Relaxed point defects in ScBO3 (R-3c)

Each is one defect in a periodic cell, named by the atoms that it adds and removes. Nearby atoms may have rearranged, and its site needn't be the most stable one. Unless it was free, the lattice is the bulk crystal's, which may come from another functional.

Be in place of one B atom (B15BeO48Sc16, charge -1), relaxed in r2SCAN:
80
Lattice="-4.7627 -8.2492 0 -9.5254 0 0 -4.7627 -2.7497 -10.2012" pbc="T T T"
Sc -11.9 -6.867 -10.194
Sc -7.152 -6.874 -10.192
Sc -9.522 -2.757 -10.192
Sc -4.759 -2.75 -10.189
B -16.671 -9.621 -8.926
O -13.285 -9.627 -8.924
B -11.906 -9.626 -8.927
O -8.523 -9.623 -8.931
O -15.983 -8.426 -8.923
O -11.226 -8.428 -8.944
O -13.592 -6.694 -8.922
O -8.837 -6.694 -8.933
B -14.282 -5.5 -8.925
O -10.902 -5.5 -8.933
B -9.524 -5.499 -8.933
O -6.134 -5.509 -8.944
O -13.596 -4.305 -8.929
O -8.835 -4.306 -8.932
O -11.211 -2.56 -8.943
O -6.451 -2.569 -8.931
Sc -9.552 -8.268 -7.621
Sc -14.289 -8.25 -7.642
Sc -11.905 -4.089 -7.618
Sc -7.11 -4.138 -7.617
O -14.938 -9.801 -6.372
O -10.286 -9.678 -6.377
O -7.846 -8.088 -6.378
O -12.617 -8.038 -6.374
O -15.308 -6.91 -6.373
B -11.919 -6.851 -6.377
B -7.159 -6.899 -6.378
O -10.542 -6.84 -6.38
O -12.606 -5.662 -6.377
O -7.856 -5.711 -6.382
O -5.523 -4.069 -6.376
O -10.174 -3.947 -6.381
O -12.763 -2.749 -6.378
B -9.495 -2.749 -6.376
O -8.121 -2.748 -6.376
Be -4.761 -2.749 -6.377
Sc -11.873 -9.609 -5.134
Sc -9.522 -5.5 -5.109
Sc -4.793 -5.483 -5.135
Sc -11.911 -1.41 -5.137
B -14.288 -8.251 -3.82
B -9.521 -8.251 -3.825
O -6.141 -8.251 -3.821
O -10.899 -8.241 -3.809
O -13.599 -7.058 -3.819
O -8.83 -7.057 -3.827
O -11.22 -5.323 -3.83
O -6.464 -5.319 -3.809
B -11.909 -4.128 -3.828
O -8.523 -4.119 -3.829
B -7.144 -4.121 -3.827
O -3.761 -4.125 -3.824
O -11.213 -2.939 -3.809
O -6.454 -2.929 -3.821
O -8.834 -1.194 -3.82
O -4.072 -1.196 -3.821
Sc -11.915 -6.876 -2.557
Sc -7.137 -6.879 -2.559
Sc -4.763 -2.752 -2.562
Sc -9.521 -2.742 -2.559
O -12.596 -8.432 -1.271
O -7.831 -8.432 -1.275
O -10.211 -6.694 -1.276
O -5.45 -6.695 -1.272
O -12.911 -5.499 -1.274
B -9.524 -5.499 -1.274
O -8.146 -5.501 -1.273
B -4.764 -5.5 -1.275
O -10.213 -4.305 -1.274
O -5.451 -4.305 -1.278
O -7.831 -2.567 -1.275
O -3.069 -2.569 -1.279
O -10.527 -1.376 -1.27
B -7.141 -1.374 -1.274
O -5.764 -1.376 -1.277
B -2.379 -1.377 -1.274

Be in place of one B atom (B15BeO48Sc16, charge +1), loosely relaxed in r2SCAN:
80
Lattice="-4.7627 -8.2492 0 -9.5254 0 0 -4.7627 -2.7497 -10.2012" pbc="T T T"
Sc -9.538 -10.991 -10.192
O -8.508 -9.59 -8.989
O -8.817 -6.658 -9.012
O -10.905 -5.517 -8.968
B -9.524 -5.483 -8.998
O -6.151 -5.505 -8.956
O -8.872 -4.288 -8.962
B -16.663 -9.617 -8.944
O -13.273 -9.628 -8.918
B -11.893 -9.627 -8.883
O -15.962 -8.429 -8.936
O -11.209 -8.427 -8.892
O -13.596 -6.677 -8.914
B -14.302 -5.492 -8.902
O -13.618 -4.286 -8.857
O -11.224 -2.573 -8.909
O -6.431 -2.564 -8.832
Sc -14.284 -8.254 -7.653
Sc -9.451 -8.147 -7.747
Sc -11.846 -4.205 -7.75
Sc -7.206 -4.181 -7.663
O -9.702 -9.839 -6.445
O -12.561 -8.088 -6.356
O -7.841 -8.08 -6.378
B -11.889 -6.878 -6.382
O -10.514 -6.882 -6.407
B -7.158 -6.894 -6.378
O -12.586 -5.682 -6.39
O -7.896 -5.733 -6.414
O -5.659 -4.295 -6.356
O -10.253 -3.918 -6.391
B -9.538 -2.734 -6.369
O -8.153 -2.74 -6.362
O -3.597 -2.367 -6.355
O -14.985 -9.79 -6.343
O -15.308 -6.952 -6.344
Be -4.929 -3.092 -6.339
Sc -14.309 -5.603 -5.077
Sc -9.534 -5.497 -5.101
Sc -7.09 -9.506 -5.007
Sc -7.274 -1.359 -4.987
B -11.922 -4.112 -3.874
O -3.775 -4.095 -3.936
O -11.226 -2.919 -3.856
O -6.437 -2.931 -3.889
O -10.909 -8.259 -3.849
B -9.528 -8.243 -3.818
O -13.567 -7.083 -3.776
O -8.852 -7.041 -3.817
O -11.234 -5.307 -3.837
O -6.458 -5.326 -3.791
O -8.515 -4.115 -3.84
B -7.135 -4.13 -3.849
O -8.867 -1.207 -3.771
O -4.059 -1.171 -3.784
B -14.285 -8.24 -3.74
O -6.128 -8.21 -3.739
Sc -4.757 -2.756 -2.566
Sc -11.891 -6.862 -2.533
Sc -7.165 -6.853 -2.508
Sc -9.547 -2.788 -2.53
O -12.597 -8.43 -1.263
O -10.216 -6.7 -1.274
O -5.459 -6.685 -1.253
O -12.917 -5.477 -1.319
B -9.533 -5.511 -1.271
O -8.16 -5.502 -1.258
B -4.77 -5.491 -1.285
O -10.217 -4.321 -1.286
O -5.466 -4.3 -1.285
O -7.839 -2.572 -1.273
O -3.065 -2.569 -1.3
O -10.522 -1.386 -1.265
B -7.147 -1.376 -1.276
O -5.768 -1.377 -1.287
B -2.375 -1.375 -1.27
O -7.817 -8.426 -1.238
Sc -9.524 -8.233 -0.015
Sc -7.163 -4.153 -0.018
Sc -11.886 -4.129 -0.042

Be in place of one B atom (B15BeO48Sc16, atomic moments summing to 0.9 μB), loosely relaxed in r2SCAN:
80
Lattice="-4.7627 -8.2492 0 -9.5254 0 0 -4.7627 -2.7497 -10.2012" pbc="T T T"
Sc -9.522 -10.996 -10.192
O -10.901 -5.502 -8.95
B -16.67 -9.625 -8.919
O -13.286 -9.635 -8.921
B -11.907 -9.629 -8.924
O -8.523 -9.633 -8.905
O -15.987 -8.429 -8.918
O -11.228 -8.431 -8.941
O -13.59 -6.689 -8.919
O -8.836 -6.696 -8.944
B -14.286 -5.499 -8.92
B -9.525 -5.507 -8.95
O -6.138 -5.508 -8.936
O -13.604 -4.302 -8.909
O -8.838 -4.312 -8.949
O -11.21 -2.565 -8.94
O -6.453 -2.572 -8.922
Sc -14.287 -8.251 -7.65
Sc -11.882 -4.119 -7.661
Sc -7.152 -4.142 -7.667
Sc -9.555 -8.25 -7.637
O -14.944 -9.808 -6.367
O -10.291 -9.671 -6.376
O -7.846 -8.088 -6.37
O -12.624 -8.027 -6.364
O -15.303 -6.908 -6.366
B -7.152 -6.898 -6.376
B -11.924 -6.842 -6.376
O -10.548 -6.829 -6.389
O -7.845 -5.709 -6.386
O -12.614 -5.648 -6.376
O -5.517 -4.059 -6.37
O -10.176 -3.949 -6.387
O -12.776 -2.751 -6.382
B -9.498 -2.753 -6.377
O -8.121 -2.748 -6.382
Be -4.774 -2.728 -6.376
Sc -11.891 -9.598 -5.115
Sc -9.523 -5.5 -5.103
Sc -4.777 -5.518 -5.089
Sc -11.887 -1.378 -5.087
B -14.281 -8.254 -3.803
B -9.519 -8.25 -3.828
O -6.134 -8.251 -3.803
O -10.896 -8.24 -3.811
O -13.597 -7.059 -3.802
O -8.825 -7.06 -3.832
O -11.224 -5.323 -3.833
O -6.46 -5.322 -3.813
B -11.906 -4.126 -3.832
O -8.519 -4.118 -3.834
B -7.141 -4.124 -3.834
O -3.759 -4.118 -3.842
O -11.21 -2.937 -3.815
O -6.444 -2.934 -3.848
O -8.832 -1.195 -3.808
O -4.07 -1.196 -3.83
Sc -4.765 -2.75 -2.56
Sc -11.9 -6.874 -2.54
Sc -7.145 -6.869 -2.541
Sc -9.518 -2.755 -2.546
O -12.594 -8.431 -1.267
O -7.83 -8.434 -1.275
O -10.211 -6.692 -1.277
O -5.452 -6.694 -1.268
O -12.911 -5.502 -1.275
B -9.525 -5.498 -1.275
O -8.148 -5.501 -1.274
B -4.764 -5.501 -1.275
O -10.213 -4.306 -1.275
O -5.451 -4.306 -1.283
O -7.829 -2.568 -1.276
O -3.068 -2.572 -1.283
O -10.525 -1.378 -1.267
B -7.141 -1.374 -1.276
O -5.763 -1.374 -1.283
B -2.378 -1.379 -1.275
Sc -9.528 -8.244 -0.009
Sc -11.905 -4.132 -0.004
Sc -7.146 -4.13 -0.01
